Relaxed crystal structures

Sc2SbS3Br3 (P21/m), relaxed in r2SCAN+D4:
{"group": "P2_1/m", "cell": {"a": 15.655, "b": 3.824, "c": 9.509, "beta": 120.74}, "sites": [["Sb", "2e", 0.1389, 0.25, 0.1315], ["Sc", "2e", 0.2077, 0.75, 0.8492], ["Sc", "2e", 0.4563, 0.25, 0.119], ["S", "2e", 0.0634, 0.75, 0.9027], ["S", "2e", 0.2764, 0.25, 0.0616], ["S", "2e", 0.3894, 0.75, 0.9038], ["Br", "2e", 0.2462, 0.75, 0.3823], ["Br", "2e", 0.1373, 0.25, 0.6222], ["Br", "2e", 0.5162, 0.75, 0.3429]]}

SbAs3S6 (P1), relaxed in r2SCAN+D4:
{"group": "P1", "cell": {"a": 11.666, "b": 9.775, "c": 4.328, "alpha": 89.49, "beta": 90.48, "gamma": 90.37}, "sites": [["Sb", "1a", 0.256, 0.175, 0.9], ["Sb", "1a", 0.4897, 0.334, 0.3925], ["As", "1a", 0.7673, 0.3069, 0.3311], ["As", "1a", 0.9769, 0.1765, 0.8341], ["As", "1a", 0.7314, 0.8059, 0.1487], ["As", "1a", 0.5098, 0.686, 0.65], ["As", "1a", 0.2303, 0.6908, 0.6543], ["As", "1a", 0.0105, 0.8154, 0.1476], ["S", "1a", 0.4009, 0.1141, 0.5153], ["S", "1a", 0.3397, 0.402, 0.0117], ["S", "1a", 0.1124, 0.2865, 0.5472], ["S", "1a", 0.8981, 0.3747, -0.0201], ["S", "1a", 0.8425, 0.1037, 0.4865], ["S", "1a", 0.6243, 0.2094, 0.047], ["S", "1a", 0.6007, 0.8785, 0.4955], ["S", "1a", 0.6444, 0.6074, 0.9974], ["S", "1a", 0.8738, 0.7026, 0.4359], ["S", "1a", 0.0982, 0.6212, 1.0053], ["S", "1a", 0.146, 0.8902, 0.4965], ["S", "1a", 0.3737, 0.7945, 0.9394]]}

SbAs2S3I3 (P21), relaxed in r2SCAN+D4:
{"group": "P2_1", "cell": {"a": 16.682, "b": 4.285, "c": 13.51, "beta": 143.81}, "sites": [["Sb", "2a", 0.154, 0.28, 0.1884], ["As", "2a", 0.1995, 0.8766, 0.8131], ["As", "2a", 0.4445, 0.3759, 0.1585], ["S", "2a", 0.0847, 0.7169, 1.0018], ["S", "2a", 0.2223, 0.2535, -0.0453], ["S", "2a", 0.4229, 0.7555, 1.0191], ["I", "2a", 0.1809, 0.6875, 0.3864], ["I", "2a", 0.1908, 0.2049, 0.6393], ["I", "2a", 0.4543, 0.6976, 0.337]]}

SbAs2S3I3 (P21), relaxed in r2SCAN+D4:
{"group": "P2_1", "cell": {"a": 16.48, "b": 4.295, "c": 9.639, "beta": 123.37}, "sites": [["Sb", "2a", 0.0868, 0.28, 0.1893], ["As", "2a", 0.266, 0.8536, 0.8265], ["As", "2a", 0.4019, 0.3538, 0.1684], ["S", "2a", 0.0883, 0.7155, 0.0105], ["S", "2a", 0.2456, 0.2329, 0.9712], ["S", "2a", 0.4224, 0.7324, 0.0242], ["I", "2a", 0.041, 0.6911, 0.3761], ["I", "2a", 0.3176, 0.173, 0.6513], ["I", "2a", 0.3566, 0.6752, 0.3523]]}

SbAs3Te2S4 (P21), relaxed in r2SCAN+D4:
{"group": "P2_1", "cell": {"a": 11.989, "b": 4.397, "c": 12.108, "beta": 119.57}, "sites": [["Sb", "2a", 0.0764, 0, 0.1512], ["As", "2a", 0.0925, 0.3415, 0.6515], ["As", "2a", 0.3465, 0.3467, 0.915], ["As", "2a", 0.366, 0.0404, 0.4258], ["Te", "2a", 0.1113, 0.4822, 0.452], ["Te", "2a", 0.4536, 0.9737, 0.1075], ["S", "2a", 0.0987, 0.8728, 0.9645], ["S", "2a", 0.2663, 0.0329, 0.7373], ["S", "2a", 0.2748, 0.3207, 0.2404], ["S", "2a", 0.4567, 0.3923, 0.5827]]}

SbAs3TeS5 (P21), relaxed in r2SCAN+D4:
{"group": "P2_1", "cell": {"a": 11.793, "b": 4.378, "c": 11.605, "beta": 118.92}, "sites": [["Sb", "2a", 0.0815, 0, 0.1546], ["As", "2a", 0.0994, 0.3102, 0.6596], ["As", "2a", 0.3651, 0.2834, 0.9321], ["As", "2a", 0.3666, 0.0489, 0.4274], ["Te", "2a", 0.1084, 0.4573, 0.4461], ["S", "2a", 0.4648, 0.9339, 0.0935], ["S", "2a", 0.0981, 0.8724, 0.9569], ["S", "2a", 0.2761, -0.0003, 0.7403], ["S", "2a", 0.2781, 0.3289, 0.2358], ["S", "2a", 0.4598, 0.3976, 0.5909]]}

SbAs3TeS5 (P21), relaxed in r2SCAN+rVV10:
{"group": "P2_1", "cell": {"a": 11.734, "b": 4.328, "c": 11.55, "beta": 118.43}, "sites": [["Sb", "2a", 0.0822, 0, 0.1552], ["As", "2a", 0.0999, 0.3121, 0.6601], ["As", "2a", 0.3644, 0.2862, 0.9317], ["As", "2a", 0.3661, 0.0494, 0.4264], ["Te", "2a", 0.1092, 0.4579, 0.4453], ["S", "2a", 0.4639, 0.9346, 0.0943], ["S", "2a", 0.0988, 0.8752, 0.9557], ["S", "2a", 0.2768, 0.9972, 0.7398], ["S", "2a", 0.279, 0.3345, 0.2346], ["S", "2a", 0.4582, 0.4003, 0.5912]]}

SbAs3TeS5 (P21), relaxed in r2SCAN+D4:
{"group": "P2_1", "cell": {"a": 11.612, "b": 4.347, "c": 12.04, "beta": 119.25}, "sites": [["Sb", "2a", 0.0738, 0, 0.1527], ["As", "2a", 0.0782, 0.2206, 0.6339], ["As", "2a", 0.3407, 0.2439, 0.9037], ["As", "2a", 0.3626, 0.0574, 0.4289], ["S", "2a", 0.0933, 0.3788, 0.4619], ["Te", "2a", 0.4388, 0.857, 0.0956], ["S", "2a", 0.1037, 0.8807, 0.9681], ["S", "2a", 0.2642, -0.0658, 0.7211], ["S", "2a", 0.2717, 0.3404, 0.2433], ["S", "2a", 0.4569, 0.4138, 0.5847]]}
